Relaxed structures from a DFT study of SOCl2 adsorbed on bare C54-TiSi2(001)

They can include metastable forms and reference structures, such as a clean host or a free molecule. Learned potentials proposed many of the starting structures, and made any amorphous part.

A slab (2 Cl, 1 O, 1 S, 64 Si and 32 Ti atoms), relaxed in vdW-DF2 with the first 48 atoms held:
100
Lattice="12.8861 0 0 -1.8106 12.8293 0 0 0 27.729" pbc="T T F"
Si 5.096 0.261 5.135
Ti 2.303 0.802 5.135
Si 12.396 1.342 5.135
Si 9.702 1.865 5.135
Ti 6.909 2.405 5.135
Si 4.116 2.946 5.135
Si 1.421 3.468 5.135
Ti 11.515 4.009 5.135
Si 8.722 4.55 5.135
Si 6.028 5.072 5.135
Ti 3.235 5.613 5.135
Si 0.442 6.154 5.135
Si 10.634 6.676 5.135
Ti 7.841 7.217 5.135
Si 5.048 7.757 5.135
Si 2.354 8.28 5.135
Ti -0.44 8.82 5.135
Si 9.654 9.361 5.135
Si 6.959 9.883 5.135
Ti 4.166 10.424 5.135
Si 1.373 10.964 5.135
Si -1.321 11.486 5.135
Ti 8.773 12.027 5.135
Si 5.979 12.568 5.135
Ti 0 0 7.319
Si 10.093 0.541 7.319
Si 7.399 1.063 7.319
Ti 4.606 1.604 7.319
Si 1.813 2.144 7.319
Si 12.005 2.666 7.319
Ti 9.212 3.207 7.319
Si 6.419 3.749 7.319
Si 3.725 4.27 7.319
Ti 0.931 4.811 7.319
Si 11.025 5.352 7.319
Si 8.331 5.873 7.319
Ti 5.538 6.415 7.319
Si 2.745 6.956 7.319
Si 0.05 7.478 7.319
Ti 10.144 8.019 7.319
Si 7.35 8.559 7.319
Si 4.656 9.081 7.319
Ti 1.864 9.622 7.319
Si -0.929 10.163 7.319
Si 9.262 10.685 7.319
Ti 6.469 11.226 7.319
Si 3.677 11.766 7.319
Si 0.982 12.288 7.319
Si 0.748 1.153 9.441
Si 3.8 0.464 9.487
Ti 10.984 1.606 9.528
Si 8.256 2.236 9.483
Ti 2.739 3.152 9.519
Si -0.048 3.755 9.526
Si 10.136 4.313 9.534
Ti 7.331 4.849 9.511
Si 4.557 5.362 9.495
Si 6.551 7.484 9.506
Si 0.953 8.598 9.504
Si 11.083 9.078 9.482
Ti 8.319 9.62 9.541
Si 5.518 10.184 9.473
Si 2.814 10.632 9.529
Si 10.172 11.769 9.504
Si 7.428 12.262 9.465
Ti 6.485 0.003 9.56
Si 5.452 2.641 9.559
Si 1.984 5.825 9.576
Ti -0.869 6.417 9.556
Si 9.168 6.895 9.589
Ti 3.726 8.001 9.621
Ti 0.01 11.245 9.56
Si 2.229 0.896 11.234
Ti 8.784 0.848 11.518
Si 11.621 0.086 11.621
Si 10.38 3.049 11.612
Si 5.756 6.409 11.589
Ti 1.329 7.183 11.597
Si 11.346 7.927 11.635
Ti 6.086 8.916 11.644
Ti 10.556 10.396 11.632
Si 5.35 11.387 11.615
Si 6.197 1.544 11.723
Si 7.861 3.423 11.664
Ti 5.029 4.022 11.665
Si -0.445 4.942 11.686
Si 8.725 8.063 11.687
Si 0.554 9.699 11.682
Si 7.873 11.195 11.667
Si 2.029 4.485 11.766
Si 3.423 9.689 11.842
Ti 2.342 12.018 11.768
Ti 0.246 2.427 11.879
Ti 9.821 5.596 11.925
Si 3.777 7.511 12.509
Si -0.25 11.743 12.53
O 3.43 4.215 12.645
S 5.002 0.806 13.373
Cl 0.297 2.269 14.161
Cl 9.657 5.588 14.213

A slab (2 Cl, 1 O, 1 S, 64 Si and 32 Ti atoms), relaxed in optB88-vdW with the first 48 atoms held:
100
Lattice="12.6778 0 0 -1.7814 12.6219 0 0 0 27.2808" pbc="T T F"
Si 5.014 0.257 5.052
Ti 2.265 0.789 5.052
Si 12.195 1.321 5.052
Si 9.545 1.835 5.052
Ti 6.797 2.366 5.052
Si 4.05 2.899 5.052
Si 1.398 3.412 5.052
Ti 11.329 3.945 5.052
Si 8.581 4.476 5.052
Si 5.93 4.99 5.052
Ti 3.183 5.522 5.052
Si 0.434 6.054 5.052
Si 10.462 6.568 5.052
Ti 7.714 7.1 5.052
Si 4.966 7.632 5.052
Si 2.316 8.146 5.052
Ti -0.433 8.677 5.052
Si 9.498 9.21 5.052
Si 6.847 9.723 5.052
Ti 4.099 10.256 5.052
Si 1.351 10.787 5.052
Si -1.299 11.3 5.052
Ti 8.631 11.833 5.052
Si 5.883 12.365 5.052
Ti 0 0 7.201
Si 9.93 0.532 7.201
Si 7.279 1.046 7.201
Ti 4.532 1.578 7.201
Si 1.783 2.11 7.201
Si 11.811 2.623 7.201
Ti 9.063 3.156 7.201
Si 6.315 3.688 7.201
Si 3.665 4.201 7.201
Ti 0.916 4.733 7.201
Si 10.847 5.265 7.201
Si 8.196 5.779 7.201
Ti 5.448 6.311 7.201
Si 2.701 6.843 7.201
Si 0.049 7.357 7.201
Ti 9.98 7.889 7.201
Si 7.231 8.421 7.201
Si 4.581 8.934 7.201
Ti 1.834 9.466 7.201
Si -0.914 9.999 7.201
Si 9.113 10.512 7.201
Ti 6.364 11.045 7.201
Si 3.617 11.576 7.201
Si 0.966 12.089 7.201
Si 3.635 0.507 9.349
Si 10.898 8.941 9.332
Si 2.778 10.478 9.339
Ti 0.02 11.03 9.31
Si 9.974 11.555 9.329
Si 7.294 12.09 9.337
Si 0.906 1.008 9.399
Ti 10.851 1.565 9.37
Si 8.127 2.171 9.354
Si 5.418 2.621 9.375
Ti 2.716 3.124 9.407
Si -0.011 3.663 9.386
Si 9.986 4.236 9.373
Ti 7.231 4.774 9.383
Si 4.465 5.249 9.356
Si 1.892 5.775 9.414
Ti -0.854 6.306 9.425
Si 9.028 6.808 9.428
Si 6.437 7.386 9.357
Si 0.907 8.462 9.373
Ti 8.169 9.472 9.392
Si 5.424 10.028 9.367
Ti 4.556 12.618 9.365
Ti 3.661 7.863 9.456
Si 11.418 0.102 11.426
Ti 8.69 0.843 11.441
Si 6.144 1.448 11.439
Si 2.842 1.544 11.402
Si 10.322 2.992 11.435
Si 5.762 6.229 11.358
Si 7.766 3.391 11.484
Ti 4.843 3.878 11.546
Si -0.417 4.829 11.528
Ti 1.28 7.128 11.466
Si 11.172 7.795 11.451
Si 8.557 7.985 11.508
Ti 5.923 8.77 11.522
Si 0.489 9.774 11.522
Ti 10.425 10.251 11.472
Si 7.694 10.952 11.481
Si 5.124 11.289 11.491
Ti 2.321 11.838 11.482
Si 2.064 4.532 11.607
Si 3.134 9.422 11.566
Si -0.422 12.165 11.579
Ti 0.35 2.299 11.676
Ti 9.614 5.504 11.704
Si 3.723 7.296 12.216
O 3.364 4.354 12.627
S 4.498 1.29 12.949
Cl 0.415 2.228 13.939
Cl 9.445 5.491 13.957

The free adsorbate (2 Cl, 1 O and 1 S atoms), relaxed in optB88-vdW:
4
pbc="F F F"
S 0.379 -0.211 0.435
O 0.5 -1.41 -0.372
Cl -1.694 0.161 0.744
Cl 0.814 1.46 -0.807
